Relaxed surfaces of Nb3Zn2N (P4132)

Miller indices refer to the conventional cell with roughly a = 7.0 Å. A slab's termination, or an adsorbate's site, needn't be the most stable one. Unless it was free, the lattice is the bulk crystal's, which may come from another functional.

A (110) slab with Nb4Zn8 beyond the crystal's formula (16 N, 52 Nb and 40 Zn atoms), relaxed in r2SCAN:
108
Lattice="9.8677 0 0 0 13.955 0 0 0 27.1146" pbc="T T F"
Zn 6.666 4.854 7.597
Zn 0.736 7.372 7.6
Zn 2.506 5.704 8.188
Zn 4.897 6.517 8.186
Nb 9.317 4.984 8.305
Nb 7.953 7.244 8.305
Zn 7.351 2.95 9.12
Nb 4.562 3.738 9.126
Nb 2.842 8.482 9.135
Zn 0.048 9.269 9.134
Nb 2.732 1.524 9.16
Zn 0.009 2.294 9.181
Zn 7.396 9.914 9.2
Nb 4.671 10.687 9.167
Zn 5.548 1.174 9.797
Zn 1.854 11.035 9.811
Zn 1.761 4.01 9.864
N 8.628 6.113 9.939
Zn 5.638 8.204 9.873
N 8.636 13.077 10.109
Nb 6.565 5.532 10.296
Nb 0.826 6.691 10.294
Nb 6.587 12.479 10.287
Nb 0.821 13.674 10.28
Nb 3.707 13.077 10.617
Nb 3.698 6.113 10.707
Nb 8.191 0.945 10.959
Nb 9.086 11.262 10.983
N 2.468 0.88 11.09
Nb 9.024 4.331 11.079
N 4.911 4.352 11.107
N 2.481 7.858 11.119
Nb 8.238 7.886 11.098
N 4.941 11.327 11.103
Nb 3.667 2.622 11.53
Nb 3.736 9.586 11.533
Nb 0.785 2.02 11.906
Nb 6.543 3.184 11.913
Nb 0.854 9.03 11.932
Nb 6.62 10.187 11.927
Zn 5.664 0.49 12.295
N 8.605 2.609 12.327
Zn 1.728 4.739 12.337
Zn 5.662 7.478 12.348
Zn 1.75 11.715 12.305
N 8.665 9.599 12.351
Zn 7.388 5.731 13.036
Zn 9.863 6.496 13.043
Zn 7.424 12.69 13.03
Zn 9.866 13.457 13.02
Nb 2.873 0.276 13.109
Nb 4.556 11.917 13.136
Nb 4.516 4.939 13.154
Nb 2.858 7.293 13.178
Nb 7.791 1.429 13.937
Nb 9.45 3.783 13.961
Nb 7.807 8.446 14.006
Nb 9.49 10.76 13.978
Zn 4.929 2.226 14.072
Zn 2.454 2.991 14.078
Zn 4.932 9.22 14.095
Zn 2.49 9.986 14.084
Zn 0.728 1.244 14.767
Zn 6.662 3.983 14.777
N 3.671 6.113 14.787
Zn 0.73 8.232 14.82
Zn 6.684 10.962 14.809
N 3.731 13.078 14.763
Nb 1.609 5.538 15.202
Nb 5.719 6.702 15.208
Nb 1.686 12.49 15.187
Nb 5.788 13.647 15.183
Nb 8.601 6.1 15.585
Nb 8.67 13.091 15.582
Nb 3.304 0.836 16.016
N 7.415 0.864 15.995
Nb 4.09 4.391 16.035
N 9.844 4.37 16.008
N 7.402 7.842 16.025
N 0.007 11.35 16.011
Nb 4.152 11.415 16.131
Nb 3.257 7.776 16.155
Nb 8.632 2.609 16.408
Nb 8.64 9.6 16.497
Nb 5.76 2.031 16.821
Nb 1.632 3.19 16.818
Nb 5.755 9.003 16.835
Nb 1.654 10.197 16.828
N 3.703 9.6 17.006
Zn 0.704 0.518 17.241
N 3.694 2.609 17.175
Zn 6.695 4.712 17.251
Zn 0.614 7.548 17.317
Zn 6.788 11.642 17.303
Zn 4.943 6.428 17.934
Nb 9.605 11.989 17.948
Zn 2.462 12.763 17.915
Nb 7.776 0.24 17.979
Nb 9.495 4.984 17.988
Zn 2.417 5.772 17.994
Nb 7.666 7.198 17.955
Zn 4.982 13.408 17.98
Nb 3.019 1.478 18.809
Nb 4.384 3.738 18.809
Zn 9.83 2.205 18.929
Zn 7.44 3.018 18.926
Zn 5.67 1.35 19.515
Zn 1.732 3.868 19.517

A (110) slab with Nb2Zn4 beyond the crystal's formula (8 N, 26 Nb and 20 Zn atoms), relaxed in r2SCAN:
54
Lattice="6.9775 0 0 0 9.8677 0 0 0 25.695" pbc="T T F"
Zn 1.21 7.241 7.48
Zn 0.473 9.649 7.501
Nb 2.151 4.379 7.807
Zn 3.985 2.461 8.436
Nb 5.475 7.734 8.429
Nb 3.202 9.574 8.396
Zn 4.728 4.969 8.499
Zn 5.719 0.685 9.129
N 0.816 3.694 9.054
Zn 2.993 6.72 9.15
Nb 1.49 1.65 9.518
Nb 0.284 5.771 9.562
Nb 0.857 8.65 9.985
Nb 6.14 3.301 10.319
Nb 2.605 4.137 10.412
N 6.081 7.407 10.405
N 2.619 9.866 10.391
Nb 4.348 8.639 10.815
Nb 3.8 1.644 11.194
Nb 4.938 5.745 11.227
Zn 6.479 0.724 11.611
N 4.381 3.688 11.606
Zn 2.246 6.698 11.64
Zn 1.238 2.461 12.307
Zn 0.502 4.918 12.31
Nb 6.685 7.811 12.423
Nb 2.046 9.472 12.449
Nb 5.535 2.862 13.246
Nb 3.196 4.523 13.272
Zn 4.727 0.006 13.388
Zn 3.991 7.417 13.385
Zn 2.991 1.743 14.084
Zn 5.735 5.636 14.055
N 0.893 8.646 14.089
Nb 0.311 0.823 14.501
Nb 1.449 6.589 14.468
Nb 0.859 3.696 14.88
N 6.107 2.468 15.304
N 2.592 4.927 15.29
Nb 6.094 8.198 15.283
Nb 2.651 9.033 15.376
Nb 4.346 3.685 15.71
Nb 3.773 6.564 16.133
Nb 4.978 0.817 16.177
Zn 6.482 5.615 16.545
Zn 2.23 1.782 16.566
N 4.304 8.641 16.641
Zn 1.239 7.365 17.196
Zn 0.496 0.006 17.259
Nb 6.691 2.761 17.299
Nb 1.987 4.601 17.266
Nb 5.64 7.955 17.888
Zn 3.961 2.685 18.194
Zn 4.699 5.094 18.215

A (110) slab (12 N, 36 Nb and 24 Zn atoms), relaxed in r2SCAN:
72
Lattice="6.9775 0 0 0 9.8677 0 0 0 28.7656" pbc="T T F"
Zn 4.014 2.374 7.582
Zn 4.708 5.026 7.582
Nb 5.439 7.716 7.569
Nb 3.283 9.552 7.569
Zn 5.825 0.63 8.197
Zn 2.897 6.771 8.197
N 0.872 3.7 8.496
Nb 1.469 1.64 8.661
Nb 0.275 5.761 8.661
Nb 0.872 8.634 8.991
Nb 6.021 3.271 9.322
Nb 2.701 4.129 9.322
N 6.094 7.414 9.487
N 2.628 9.855 9.487
Nb 4.361 8.634 9.928
Nb 3.755 1.663 10.308
Nb 4.967 5.738 10.308
Zn 6.475 0.736 10.688
N 4.361 3.7 10.678
Zn 2.247 6.665 10.688
Zn 1.253 2.479 11.409
Zn 0.491 4.922 11.409
Nb 6.693 7.799 11.5
Nb 2.029 9.469 11.5
Nb 5.535 2.88 12.308
Nb 3.187 4.521 12.308
Zn 4.736 0.004 12.461
Zn 3.986 7.397 12.461
Zn 2.992 1.755 13.155
Zn 5.73 5.646 13.155
N 0.872 8.634 13.151
Nb 0.293 0.828 13.56
Nb 1.451 6.573 13.56
Nb 0.872 3.7 13.967
N 6.105 2.469 14.383
N 2.617 4.932 14.383
Nb 6.105 8.212 14.383
Nb 2.617 9.057 14.383
Nb 4.361 3.7 14.798
Nb 4.94 0.828 15.205
Nb 3.782 6.573 15.205
Zn 2.242 1.755 15.61
Zn 6.48 5.646 15.61
N 4.361 8.634 15.615
Zn 0.497 0.004 16.304
Zn 1.247 7.397 16.304
Nb 6.676 2.88 16.457
Nb 2.046 4.521 16.457
Nb 5.518 7.799 17.266
Nb 3.204 9.469 17.266
Zn 3.98 2.479 17.356
Zn 4.742 4.922 17.356
Zn 5.736 0.736 18.077
N 0.872 3.7 18.088
Zn 2.986 6.665 18.077
Nb 1.478 1.663 18.457
Nb 0.266 5.738 18.457
Nb 0.872 8.634 18.837
N 6.117 7.414 19.279
N 2.605 9.855 19.279
Nb 6.19 3.271 19.443
Nb 2.532 4.129 19.443
Nb 4.361 8.634 19.774
Nb 3.764 1.64 20.104
Nb 4.958 5.761 20.104
N 4.361 3.7 20.27
Zn 6.385 0.63 20.569
Zn 2.337 6.771 20.569
Zn 1.22 2.374 21.184
Zn 0.525 5.026 21.184
Nb 6.772 7.716 21.197
Nb 1.95 9.552 21.197
